Relaxed structures from a DFT study of P on Si's site at the C core of the basal 30° Shockley partial in SiC (P63mc)

They can include metastable forms and reference structures, such as a clean host or a free molecule. Learned potentials proposed many of the starting structures, and made any amorphous part.

The defect in the dipole's cell (C448PSi447, net moment 1 μB), relaxed in r2SCAN:
896
Lattice="19.1785 -20.1684 -0.681 18.2296 20.1684 0.7312 0 0 12.3107" pbc="T T T"
Si 20.818 -2.199 0.129
C 15.388 -0.331 0.068
P 11.783 0.25 0.088
C 17.268 -17.956 0.192
Si 20.834 -17.332 0.196
C 20.886 -15.441 0.25
C 20.896 -5.352 0.239
Si 19.105 -4.728 0.225
C 19.052 -2.833 0.152
C 24.431 -2.8 0.182
Si 15.486 -2.222 0.182
Si 26.208 -2.137 0.195
C 15.551 -15.434 0.284
Si 19.112 -14.808 0.259
C 19.14 -12.912 0.289
C 24.499 -12.924 0.315
Si 15.584 -12.287 0.322
Si 20.924 -12.289 0.291
C 15.591 -10.402 0.321
C 20.931 -10.397 0.301
Si 17.368 -9.771 0.3
Si 22.713 -9.762 0.323
C 17.361 -7.878 0.281
C 22.706 -7.86 0.316
Si 15.581 -7.26 0.295
Si 20.918 -7.244 0.282
C 15.56 -5.373 0.266
Si 13.778 -4.756 0.305
Si 24.473 -4.696 0.276
C 13.734 -2.861 0.261
C 10.268 -0.461 0.344
C 13.805 -12.902 0.362
C 10.257 -10.388 0.425
C 26.287 -10.404 0.384
Si 12.036 -9.771 0.372
C 12.033 -7.888 0.352
Si 10.253 -7.276 0.413
Si 26.284 -7.212 0.391
C 10.252 -5.402 0.421
C 26.28 -5.3 0.357
Si 10.245 -2.284 0.418
Si 28.07 -9.77 0.451
C 28.066 -7.857 0.476
Si 8.482 -4.772 0.503
Si 29.894 -4.699 0.543
C 31.672 -5.351 0.596
C 8.488 -2.892 0.558
C 29.939 -2.802 0.603
C 3.222 -2.842 0.667
Si 5.003 -2.218 0.652
Si 31.752 -2.192 0.689
C 5.083 -0.324 0.748
Si 8.661 0.265 0.714
C 31.878 -0.297 0.836
Si 3.33 0.313 0.776
Si 35.419 0.321 0.838
Si 30.141 0.345 0.909
C 3.425 2.204 0.876
Si 7.037 2.797 0.947
C 8.824 2.137 1.012
C 30.201 2.243 1.024
Si 33.738 2.846 0.961
C 7.083 4.691 1.001
Si 5.298 5.342 0.967
Si 7.111 7.859 1.041
Si 28.479 2.972 1.14
Si 10.695 5.29 1.125
Si 32.016 5.375 1.068
C 10.69 7.206 1.125
C 28.49 4.828 1.161
Si 26.709 5.422 1.239
C 26.708 7.299 1.23
Si 12.471 7.85 1.205
Si 28.487 7.907 1.17
C 12.464 9.751 1.215
Si 24.927 10.403 1.226
C 24.929 12.284 1.222
Si 12.472 12.922 1.248
C 24.998 2.253 1.313
C 12.495 4.669 1.253
C 23.182 4.754 1.32
Si 16.079 5.35 1.326
Si 21.405 5.374 1.34
C 16.053 7.245 1.282
C 21.384 7.266 1.308
Si 17.829 7.877 1.303
Si 23.154 7.899 1.283
C 17.818 9.766 1.292
C 23.149 9.778 1.265
Si 14.248 10.389 1.261
Si 19.597 10.401 1.292
C 14.252 12.29 1.282
C 19.603 12.294 1.299
Si 17.827 12.916 1.308
Si 23.159 12.913 1.269
C 17.852 14.805 1.34
C 23.175 14.796 1.301
Si 16.08 15.438 1.339
Si 21.411 15.434 1.338
Si 25.073 0.353 1.434
C 14.351 2.19 1.421
C 19.707 2.216 1.424
Si 12.534 2.774 1.368
Si 17.92 2.838 1.423
Si 23.224 2.866 1.369
C 17.866 4.727 1.356
C 16.131 17.334 1.4
Si 17.921 17.965 1.418
C 23.342 -0.297 1.523
Si 19.807 0.321 1.528
C 18 19.86 1.497
C 12.705 -0.331 1.644
C 18.057 -0.321 1.565
Si 14.486 0.303 1.59
C 19.929 -17.958 1.721
Si 18.165 -17.328 1.739
C 16.393 -2.845 1.721
C 21.73 -2.822 1.691
Si 18.15 -2.21 1.678
Si 23.501 -2.181 1.686
C 18.214 -15.438 1.793
Si 16.445 -14.805 1.823
Si 21.789 -14.813 1.799
C 21.817 -12.914 1.828
Si 18.251 -12.289 1.833
C 18.259 -10.401 1.837
Si 20.038 -9.767 1.837
C 14.697 -7.883 1.844
C 20.03 -7.871 1.822
Si 18.247 -7.252 1.813
C 18.225 -5.364 1.776
C 23.581 -5.334 1.817
Si 16.441 -4.739 1.786
Si 21.782 -4.717 1.772
C 27.206 -2.721 1.814
Si 12.832 -2.246 1.796
C 16.47 -12.912 1.852
Si 12.923 -12.274 1.911
Si 23.604 -12.292 1.851
C 12.927 -10.396 1.903
C 23.609 -10.395 1.868
Si 14.703 -9.772 1.864
Si 25.393 -9.76 1.913
C 25.387 -7.848 1.919
Si 12.917 -7.271 1.88
Si 23.597 -7.23 1.859
C 12.903 -5.389 1.863
Si 27.19 -4.655 1.902
Si 9.364 -9.772 1.971
C 9.362 -7.895 1.957
Si 7.589 -7.272 2.021
Si 28.965 -7.225 2.033
C 7.596 -5.397 2.046
Si 11.125 -4.773 1.952
C 11.093 -2.878 1.975
C 28.975 -5.319 2.05
Si 5.836 -4.747 2.108
Si 7.649 -2.246 2.134
Si 29.051 -2.159 2.143
Si 32.58 -4.723 2.159
C 5.868 -2.855 2.171
C 32.631 -2.825 2.227
Si 2.348 -2.207 2.217
C 7.76 -0.354 2.248
Si 34.43 -2.201 2.266
C 2.42 -0.312 2.294
Si 0.666 0.319 2.316
Si 5.996 0.293 2.301
Si 27.634 0.551 2.346
C 34.518 -0.306 2.365
Si 32.761 0.33 2.402
Si 4.336 2.825 2.435
C 29.273 -0.293 2.454
C 6.111 2.183 2.454
C 32.843 2.22 2.495
C 4.389 4.718 2.49
Si 9.77 2.732 2.626
Si 31.091 2.862 2.565
C 9.789 4.649 2.632
C 31.124 4.751 2.613
Si 7.997 5.311 2.563
C 8.007 7.223 2.587
C 27.619 2.37 2.703
Si 29.369 5.419 2.692
C 29.376 7.297 2.701
Si 9.792 7.848 2.654
C 9.787 9.754 2.679
Si 11.569 10.391 2.745
Si 25.851 2.919 2.823
C 25.827 4.792 2.796
Si 13.395 5.324 2.797
Si 24.054 5.399 2.843
C 13.374 7.226 2.758
C 18.721 7.256 2.848
C 24.043 7.283 2.819
Si 15.154 7.865 2.809
Si 20.494 7.886 2.844
Si 25.817 7.906 2.775
C 15.143 9.758 2.806
C 20.486 9.772 2.829
C 25.815 9.779 2.757
Si 16.925 10.395 2.828
Si 22.262 10.405 2.808
C 11.569 12.299 2.772
C 16.931 12.291 2.842
C 22.267 12.293 2.81
Si 15.152 12.915 2.83
Si 20.495 12.917 2.839
C 11.603 2.133 2.892
C 22.357 2.231 2.927
Si 15.247 2.826 2.949
Si 20.579 2.849 2.949
C 15.193 4.714 2.865
C 20.528 4.737 2.891
Si 18.747 5.362 2.887
C 15.177 14.807 2.862
C 20.516 14.803 2.87
Si 18.749 15.437 2.888
C 18.794 17.331 2.946
C 26.053 -0.247 2.988
Si 22.447 0.336 3.042
C 17.043 2.207 2.972
C 15.416 -0.334 3.123
C 20.7 -0.311 3.087
Si 17.159 0.312 3.084
C 19.051 -2.833 3.232
Si 20.815 -2.198 3.208
C 17.267 -17.956 3.269
Si 20.831 -17.331 3.274
C 20.884 -15.44 3.328
Si 19.111 -14.808 3.337
C 15.567 -5.376 3.341
C 20.896 -5.353 3.318
Si 19.105 -4.729 3.303
C 13.753 -2.863 3.32
C 24.447 -2.787 3.259
Si 15.5 -2.222 3.251
Si 26.236 -2.117 3.279
Si 11.771 0.251 3.261
C 15.551 -15.433 3.361
C 13.805 -12.903 3.439
C 19.139 -12.912 3.367
C 24.498 -12.922 3.392
Si 15.584 -12.288 3.399
Si 20.924 -12.289 3.368
C 15.593 -10.404 3.397
C 20.931 -10.397 3.379
Si 12.036 -9.775 3.449
Si 17.369 -9.772 3.377
Si 22.713 -9.763 3.401
C 12.034 -7.895 3.43
C 17.363 -7.879 3.358
C 22.705 -7.862 3.394
Si 15.584 -7.262 3.372
Si 20.918 -7.244 3.36
C 26.282 -5.3 3.433
Si 13.787 -4.76 3.376
Si 24.479 -4.689 3.353
C 10.256 -10.389 3.502
C 26.287 -10.403 3.462
Si 28.07 -9.769 3.528
Si 10.251 -7.291 3.485
Si 26.285 -7.212 3.468
C 10.246 -5.425 3.492
C 28.067 -7.856 3.553
Si 8.476 -4.79 3.585
Si 29.893 -4.7 3.625
Si 10.232 -2.325 3.593
C 31.671 -5.351 3.675
C 8.473 -2.916 3.65
C 3.215 -2.844 3.742
C 29.935 -2.804 3.693
Si 4.992 -2.219 3.727
Si 31.747 -2.187 3.774
C 5.062 -0.324 3.809
Si 3.317 0.314 3.843
C 31.859 -0.293 3.933
Si 8.578 0.26 3.86
Si 35.421 0.322 3.915
Si 30.101 0.352 4.004
C 3.42 2.205 3.953
Si 7.03 2.803 4.029
Si 33.738 2.847 4.038
Si 5.296 5.344 4.045
C 10.211 -0.511 4.149
C 8.808 2.138 4.094
C 30.204 2.241 4.108
C 7.079 4.696 4.079
Si 32.017 5.375 4.145
Si 7.11 7.861 4.12
Si 28.474 2.929 4.227
C 28.485 4.804 4.243
Si 10.698 5.297 4.199
C 10.691 7.211 4.202
Si 28.486 7.907 4.248
C 12.503 4.686 4.327
Si 26.711 5.416 4.317
C 26.708 7.296 4.308
Si 12.472 7.852 4.282
C 12.465 9.752 4.293
C 23.149 9.778 4.342
Si 14.248 10.389 4.339
Si 24.926 10.402 4.303
C 24.929 12.284 4.298
Si 12.472 12.922 4.325
Si 23.158 12.911 4.345
C 24.998 2.262 4.388
Si 12.538 2.793 4.42
Si 23.224 2.867 4.444
C 17.866 4.727 4.434
C 23.181 4.755 4.397
Si 16.078 5.351 4.403
Si 21.405 5.375 4.418
C 16.052 7.246 4.36
C 21.383 7.266 4.385
Si 17.828 7.877 4.381
Si 23.153 7.899 4.36
C 17.818 9.766 4.369
Si 19.597 10.4 4.369
C 14.253 12.29 4.359
C 19.603 12.293 4.377
Si 17.827 12.916 4.386
C 17.852 14.805 4.418
C 23.172 14.793 4.376
Si 16.08 15.438 4.416
Si 21.408 15.433 4.414
Si 25.112 0.37 4.495
C 14.361 2.191 4.489
C 19.707 2.216 4.503
Si 17.921 2.838 4.502
C 16.131 17.333 4.477
Si 17.921 17.964 4.495
C 18.051 -0.319 4.648
C 23.362 -0.288 4.584
Si 14.54 0.297 4.646
Si 19.803 0.321 4.61
C 18 19.86 4.574
C 12.847 -0.369 4.71
C 19.928 -17.958 4.8
Si 18.164 -17.329 4.817
Si 21.784 -4.716 4.849
C 16.391 -2.843 4.802
C 21.733 -2.819 4.767
Si 18.148 -2.209 4.758
Si 23.505 -2.173 4.759
C 18.213 -15.438 4.871
Si 16.444 -14.805 4.901
Si 21.787 -14.81 4.877
C 16.469 -12.911 4.931
C 21.816 -12.912 4.906
Si 18.25 -12.289 4.911
Si 23.605 -12.293 4.93
C 18.259 -10.401 4.916
C 23.609 -10.395 4.947
Si 14.707 -9.778 4.942
Si 20.038 -9.767 4.915
C 14.707 -7.894 4.921
C 20.03 -7.871 4.9
Si 18.247 -7.253 4.891
Si 23.597 -7.23 4.936
C 12.931 -5.42 4.937
C 18.225 -5.364 4.854
C 23.582 -5.334 4.892
Si 16.441 -4.738 4.865
C 27.197 -2.731 4.896
Si 12.874 -2.264 4.866
Si 12.924 -12.274 4.989
C 12.929 -10.397 4.981
Si 25.393 -9.76 4.991
C 9.362 -7.897 5.037
C 25.388 -7.847 4.997
Si 12.931 -7.288 4.956
Si 11.154 -4.842 5.013
Si 27.188 -4.658 4.981
C 11.17 -3.013 5.013
Si 9.364 -9.773 5.051
Si 7.587 -7.277 5.1
Si 28.965 -7.226 5.111
C 7.589 -5.404 5.126
C 28.972 -5.323 5.129
Si 5.828 -4.754 5.185
Si 32.582 -4.724 5.236
C 5.841 -2.868 5.247
Si 7.602 -2.25 5.206
Si 29.022 -2.148 5.222
C 32.636 -2.828 5.303
Si 2.348 -2.207 5.296
Si 34.433 -2.201 5.343
C 7.611 -0.358 5.316
C 2.424 -0.312 5.375
C 34.526 -0.306 5.441
Si 0.667 0.319 5.396
Si 5.922 0.302 5.379
C 29.161 -0.262 5.515
Si 32.773 0.331 5.471
C 6.097 2.189 5.531
Si 4.329 2.832 5.514
C 32.847 2.221 5.572
Si 31.095 2.864 5.639
C 4.386 4.722 5.568
Si 8.001 5.309 5.639
Si 9.797 2.736 5.69
C 9.797 4.651 5.705
C 31.126 4.752 5.69
C 8.008 7.222 5.664
Si 9.792 7.849 5.731
C 27.59 2.373 5.777
Si 29.371 5.422 5.762
C 13.375 7.23 5.837
C 29.376 7.298 5.776
C 9.787 9.754 5.757
C 25.814 9.779 5.834
Si 11.569 10.391 5.823
C 11.569 12.299 5.849
C 10.248 -0.521 5.906
C 11.642 2.153 5.948
Si 25.837 2.929 5.898
C 15.192 4.714 5.944
C 25.821 4.799 5.876
Si 13.396 5.329 5.875
Si 24.051 5.402 5.921
C 18.721 7.256 5.926
C 24.041 7.285 5.897
Si 15.154 7.866 5.887
Si 20.494 7.886 5.922
Si 25.817 7.905 5.852
C 15.144 9.759 5.884
C 20.486 9.772 5.907
Si 16.925 10.395 5.906
Si 22.262 10.404 5.886
C 16.931 12.291 5.92
C 22.268 12.293 5.888
Si 15.153 12.915 5.908
Si 20.495 12.917 5.917
C 15.178 14.807 5.94
C 20.516 14.803 5.949
C 25.947 -0.284 6.044
C 22.36 2.231 6.005
Si 15.242 2.825 6.023
Si 20.58 2.848 6.027
C 20.528 4.737 5.969
Si 18.747 5.362 5.965
Si 18.748 15.437 5.966
C 18.793 17.331 6.025
Si 22.457 0.336 6.112
Si 27.589 0.554 6.14
C 17.041 2.208 6.051
C 15.412 -0.33 6.221
C 20.706 -0.31 6.164
Si 11.877 0.263 6.171
Si 17.155 0.313 6.175
C 17.267 -17.956 6.348
C 19.051 -2.832 6.311
C 24.431 -2.8 6.338
Si 15.498 -2.219 6.336
Si 20.817 -2.198 6.286
Si 20.831 -17.331 6.353
C 15.551 -15.434 6.44
C 20.884 -15.44 6.405
Si 19.111 -14.808 6.415
C 19.139 -12.912 6.445
Si 20.924 -12.289 6.447
C 17.363 -7.879 6.437
Si 20.918 -7.243 6.437
C 15.567 -5.376 6.421
C 20.896 -5.352 6.395
Si 19.105 -4.728 6.381
Si 24.473 -4.696 6.432
C 13.754 -2.866 6.412
Si 26.208 -2.137 6.35
C 13.805 -12.903 6.518
C 24.501 -12.926 6.47
Si 15.584 -12.288 6.479
C 15.593 -10.404 6.478
C 20.931 -10.397 6.457
C 26.287 -10.404 6.54
Si 12.037 -9.775 6.528
Si 17.369 -9.772 6.455
Si 22.713 -9.762 6.479
C 12.034 -7.894 6.508
C 22.706 -7.86 6.472
Si 15.584 -7.262 6.45
Si 26.284 -7.212 6.547
C 26.28 -5.3 6.513
Si 13.787 -4.759 6.457
Si 10.257 -2.329 6.487
C 10.257 -10.39 6.581
Si 28.07 -9.769 6.606
C 28.066 -7.857 6.632
Si 10.251 -7.291 6.567
C 10.248 -5.425 6.567
Si 8.48 -4.785 6.652
Si 29.894 -4.699 6.698
C 8.489 -2.906 6.695
C 31.672 -5.351 6.752
C 3.214 -2.844 6.823
C 29.939 -2.802 6.758
Si 4.991 -2.22 6.808
Si 31.753 -2.192 6.845
Si 8.664 0.237 6.772
C 5.054 -0.326 6.906
Si 3.313 0.314 6.934
C 31.879 -0.297 6.992
Si 35.418 0.321 6.995
C 3.42 2.205 7.032
Si 30.141 0.345 7.065
Si 7.048 2.784 7.099
Si 33.738 2.846 7.117
Si 5.302 5.338 7.122
C 8.849 2.111 7.152
C 30.201 2.243 7.179
C 7.09 4.684 7.154
Si 32.016 5.375 7.224
Si 7.111 7.86 7.197
Si 28.479 2.972 7.296
C 28.49 4.828 7.317
Si 10.698 5.297 7.278
C 10.69 7.211 7.28
Si 28.487 7.906 7.326
C 12.501 4.69 7.408
Si 26.709 5.422 7.394
C 16.052 7.246 7.438
C 26.707 7.299 7.385
Si 12.472 7.851 7.361
Si 23.154 7.898 7.438
C 12.465 9.751 7.371
C 17.817 9.766 7.447
C 23.149 9.778 7.42
Si 14.248 10.389 7.416
Si 19.597 10.4 7.447
Si 24.926 10.401 7.382
C 14.253 12.29 7.437
C 24.928 12.282 7.378
Si 12.472 12.922 7.403
Si 23.158 12.91 7.425
C 24.998 2.253 7.469
Si 12.536 2.798 7.492
Si 23.224 2.866 7.525
C 17.865 4.726 7.512
C 23.182 4.754 7.476
Si 16.077 5.35 7.481
Si 21.404 5.374 7.496
C 21.383 7.266 7.463
Si 17.828 7.877 7.459
C 19.603 12.293 7.455
Si 17.827 12.916 7.464
C 17.852 14.805 7.496
C 23.172 14.792 7.456
Si 16.08 15.438 7.495
Si 21.408 15.432 7.493
Si 25.073 0.353 7.59
C 14.351 2.193 7.568
C 19.706 2.216 7.581
Si 17.918 2.837 7.579
C 16.13 17.334 7.557
Si 17.92 17.964 7.575
C 18.05 -0.32 7.73
C 23.342 -0.297 7.679
Si 14.48 0.3 7.726
Si 19.803 0.321 7.689
C 17.999 19.86 7.655
C 21.729 -2.822 7.847
Si 18.147 -2.209 7.838
Si 23.501 -2.181 7.842
C 12.729 -0.352 7.791
C 19.929 -17.958 7.878
Si 18.165 -17.328 7.895
C 18.213 -15.438 7.949
C 18.224 -5.363 7.932
Si 16.439 -4.737 7.944
Si 21.782 -4.717 7.928
C 16.389 -2.842 7.884
Si 12.837 -2.241 7.937
Si 16.445 -14.805 7.979
Si 21.791 -14.814 7.954
C 16.47 -12.912 8.009
C 21.818 -12.915 7.984
Si 18.251 -12.289 7.989
Si 23.606 -12.294 8.006
C 18.259 -10.4 7.994
C 23.609 -10.396 8.024
Si 14.703 -9.772 8.02
Si 20.038 -9.767 7.993
C 14.698 -7.883 7.998
C 20.03 -7.87 7.978
Si 12.919 -7.27 8.034
Si 18.247 -7.251 7.969
Si 23.597 -7.23 8.015
C 12.906 -5.388 8.015
C 23.581 -5.334 7.973
C 27.206 -2.721 7.97
Si 12.923 -12.274 8.068
C 12.928 -10.396 8.06
Si 9.364 -9.772 8.129
Si 25.393 -9.761 8.069
C 9.363 -7.896 8.117
C 25.387 -7.848 8.075
Si 11.127 -4.779 8.079
Si 27.191 -4.655 8.058
C 11.099 -2.889 8.064
Si 7.589 -7.274 8.177
Si 28.965 -7.225 8.189
C 7.596 -5.399 8.2
C 28.975 -5.319 8.206
Si 5.836 -4.749 8.261
Si 32.58 -4.723 8.315
C 5.868 -2.859 8.319
Si 7.65 -2.251 8.273
Si 29.051 -2.159 8.298
C 32.631 -2.825 8.383
Si 2.348 -2.207 8.375
Si 34.43 -2.201 8.423
C 7.766 -0.362 8.35
Si 6.002 0.29 8.434
C 2.419 -0.312 8.457
C 34.518 -0.306 8.522
Si 0.666 0.319 8.476
Si 27.635 0.55 8.501
C 29.273 -0.293 8.609
Si 32.76 0.33 8.557
C 6.119 2.178 8.604
Si 4.341 2.822 8.588
C 4.392 4.715 8.645
C 32.843 2.22 8.651
Si 31.091 2.862 8.721
Si 8.001 5.307 8.716
C 8.008 7.22 8.741
Si 9.787 2.726 8.771
C 9.793 4.645 8.782
C 31.124 4.751 8.769
Si 29.369 5.42 8.848
Si 9.792 7.847 8.809
C 9.787 9.753 8.835
C 27.619 2.37 8.859
C 13.374 7.226 8.918
C 29.376 7.297 8.857
Si 25.817 7.906 8.931
C 25.815 9.78 8.913
Si 11.569 10.391 8.901
C 11.569 12.299 8.927
C 11.628 2.16 9.029
Si 25.851 2.919 8.978
C 15.19 4.712 9.023
C 20.527 4.737 9.047
C 25.827 4.792 8.952
Si 13.393 5.323 8.956
Si 18.746 5.362 9.043
Si 24.054 5.399 8.998
C 18.721 7.256 9.004
C 24.043 7.284 8.975
Si 15.153 7.865 8.966
Si 20.494 7.886 9
C 15.143 9.757 8.962
C 20.486 9.772 8.984
Si 16.925 10.394 8.984
Si 22.262 10.405 8.964
C 16.931 12.291 8.998
C 22.268 12.293 8.967
Si 15.152 12.915 8.986
Si 20.495 12.917 8.995
C 15.177 14.807 9.018
C 20.516 14.803 9.028
Si 18.749 15.437 9.045
C 26.054 -0.247 9.143
C 17.036 2.206 9.129
C 22.356 2.231 9.083
Si 15.24 2.823 9.1
Si 20.577 2.849 9.105
C 18.794 17.331 9.103
C 20.699 -0.311 9.244
Si 17.137 0.311 9.248
Si 22.446 0.336 9.199
C 15.376 -0.33 9.295
Si 11.803 0.284 9.295
C 17.268 -17.956 9.425
Si 20.835 -17.333 9.428
C 19.049 -2.833 9.39
C 24.448 -2.787 9.414
Si 15.483 -2.219 9.412
Si 20.814 -2.199 9.365
Si 26.236 -2.117 9.434
C 15.551 -15.433 9.517
C 20.887 -15.442 9.482
Si 19.112 -14.809 9.492
C 19.14 -12.913 9.523
C 24.5 -12.925 9.548
Si 20.925 -12.289 9.524
C 20.931 -10.397 9.534
Si 17.368 -9.77 9.533
C 17.36 -7.876 9.514
C 22.705 -7.862 9.549
Si 15.58 -7.257 9.528
Si 20.917 -7.244 9.516
C 15.558 -5.37 9.498
C 20.895 -5.353 9.474
Si 13.776 -4.75 9.536
Si 19.104 -4.728 9.46
Si 24.479 -4.69 9.509
C 13.728 -2.848 9.488
C 13.805 -12.902 9.595
Si 15.584 -12.287 9.555
C 15.592 -10.402 9.554
C 26.288 -10.405 9.618
Si 12.036 -9.771 9.605
Si 22.713 -9.763 9.556
C 12.033 -7.888 9.585
Si 10.254 -7.277 9.64
Si 26.285 -7.212 9.623
C 10.251 -5.404 9.642
C 26.282 -5.3 9.589
C 10.231 -0.503 9.641
C 10.256 -10.387 9.659
Si 28.07 -9.77 9.684
C 28.067 -7.857 9.709
Si 8.476 -4.782 9.736
Si 10.234 -2.32 9.657
C 31.671 -5.351 9.83
Si 29.893 -4.701 9.781
C 8.477 -2.911 9.791
C 29.935 -2.804 9.848
C 3.223 -2.842 9.897
Si 5.006 -2.219 9.881
Si 31.747 -2.187 9.93
C 5.09 -0.325 9.962
Si 3.333 0.312 9.999
Si 8.635 0.256 9.975
C 31.858 -0.293 10.088
Si 35.421 0.322 10.072
C 3.427 2.203 10.107
Si 30.101 0.353 10.16
C 8.826 2.132 10.242
Si 7.04 2.795 10.18
Si 33.738 2.846 10.193
C 7.085 4.69 10.232
Si 5.3 5.34 10.2
C 30.204 2.241 10.264
Si 32.017 5.376 10.301
Si 7.111 7.858 10.274
Si 28.474 2.929 10.383
C 28.485 4.804 10.398
Si 10.697 5.289 10.355
C 10.69 7.205 10.358
Si 12.471 7.849 10.439
Si 28.487 7.909 10.404
C 12.464 9.75 10.449
C 24.998 2.262 10.543
C 12.498 4.674 10.494
Si 26.712 5.417 10.472
C 16.052 7.245 10.516
C 21.384 7.266 10.541
C 26.709 7.296 10.463
Si 17.828 7.877 10.536
Si 23.154 7.899 10.515
C 17.817 9.765 10.525
C 23.15 9.779 10.498
Si 14.248 10.389 10.494
Si 19.596 10.4 10.525
Si 24.927 10.404 10.459
C 14.252 12.29 10.515
C 19.603 12.293 10.533
C 24.93 12.285 10.456
Si 12.471 12.922 10.481
Si 17.827 12.916 10.542
Si 23.159 12.913 10.502
C 23.176 14.795 10.532
C 14.352 2.19 10.65
Si 12.54 2.78 10.571
Si 23.224 2.867 10.599
C 17.864 4.725 10.59
C 23.182 4.755 10.552
Si 16.077 5.349 10.559
Si 21.405 5.375 10.573
C 17.852 14.805 10.574
Si 16.081 15.438 10.572
Si 21.412 15.434 10.57
C 16.132 17.333 10.633
C 23.363 -0.288 10.739
Si 25.113 0.37 10.65
C 19.703 2.216 10.659
Si 17.916 2.837 10.657
Si 17.922 17.964 10.652
C 18.001 19.859 10.732
C 18.041 -0.32 10.804
Si 14.491 0.303 10.828
Si 19.797 0.321 10.765
C 21.734 -2.819 10.921
Si 18.142 -2.209 10.914
Si 23.506 -2.173 10.914
C 12.73 -0.339 10.94
C 19.932 -17.959 10.954
Si 18.166 -17.329 10.972
C 18.214 -15.439 11.026
Si 21.789 -14.812 11.031
Si 18.245 -7.251 11.047
C 18.221 -5.362 11.01
C 23.582 -5.334 11.047
Si 16.435 -4.736 11.021
Si 21.784 -4.716 11.004
C 16.381 -2.841 10.959
Si 12.836 -2.256 11.036
Si 16.445 -14.805 11.056
C 16.47 -12.911 11.086
C 21.817 -12.914 11.061
Si 12.923 -12.272 11.144
Si 18.251 -12.289 11.066
Si 23.605 -12.293 11.084
C 12.927 -10.394 11.137
C 18.258 -10.4 11.071
C 23.609 -10.396 11.102
Si 14.704 -9.772 11.097
Si 20.037 -9.767 11.07
Si 25.393 -9.76 11.146
C 14.7 -7.885 11.076
C 20.028 -7.87 11.056
Si 12.922 -7.274 11.112
Si 23.597 -7.23 11.091
C 12.912 -5.398 11.095
Si 27.188 -4.658 11.136
C 27.197 -2.731 11.051
Si 9.366 -9.766 11.206
C 9.366 -7.886 11.193
C 25.388 -7.848 11.152
Si 11.136 -4.796 11.172
C 11.119 -2.936 11.177
Si 7.59 -7.271 11.256
Si 28.964 -7.227 11.267
C 7.596 -5.397 11.283
C 28.973 -5.323 11.284
Si 5.835 -4.748 11.341
Si 32.582 -4.724 11.392
C 5.861 -2.86 11.402
Si 7.633 -2.24 11.361
Si 29.022 -2.148 11.377
C 32.636 -2.828 11.458
Si 2.355 -2.207 11.451
Si 34.432 -2.201 11.499
C 7.693 -0.351 11.475
C 2.436 -0.312 11.529
Si 5.971 0.297 11.529
C 34.525 -0.306 11.596
Si 0.674 0.318 11.551
Si 32.772 0.331 11.626
C 29.16 -0.262 11.67
C 6.108 2.186 11.685
C 32.847 2.221 11.728
Si 4.336 2.827 11.667
C 4.389 4.719 11.723
Si 31.095 2.864 11.794
C 31.125 4.753 11.845
Si 8.001 5.304 11.795
C 8.009 7.217 11.819
C 27.59 2.373 11.932
Si 9.771 2.718 11.85
C 9.801 4.635 11.863
Si 29.371 5.422 11.917
C 29.377 7.298 11.931
Si 9.793 7.846 11.887
C 9.787 9.752 11.913
C 25.821 4.799 12.031
Si 13.393 5.321 12.035
C 13.373 7.224 11.994
Si 15.153 7.864 12.043
Si 25.818 7.907 12.008
C 15.143 9.757 12.039
C 25.816 9.782 11.99
Si 11.569 10.39 11.978
Si 22.263 10.405 12.042
C 11.569 12.298 12.005
C 22.268 12.294 12.044
C 11.636 2.09 12.128
Si 25.837 2.93 12.053
C 15.19 4.712 12.101
C 20.529 4.737 12.123
Si 18.747 5.362 12.12
Si 24.051 5.403 12.076
C 18.722 7.256 12.081
C 24.042 7.286 12.052
Si 20.494 7.886 12.078
C 20.486 9.772 12.062
Si 16.925 10.394 12.061
C 16.931 12.29 12.075
Si 15.152 12.914 12.063
Si 20.496 12.917 12.072
C 15.178 14.806 12.095
C 20.518 14.804 12.104
Si 18.75 15.438 12.122
C 25.947 -0.284 12.199
C 17.035 2.206 12.209
C 22.36 2.231 12.16
Si 15.239 2.826 12.184
Si 20.58 2.848 12.182
C 18.798 17.332 12.18
C 20.707 -0.311 12.316
Si 17.144 0.312 12.329
Si 22.458 0.336 12.265
Si 27.589 0.554 12.295
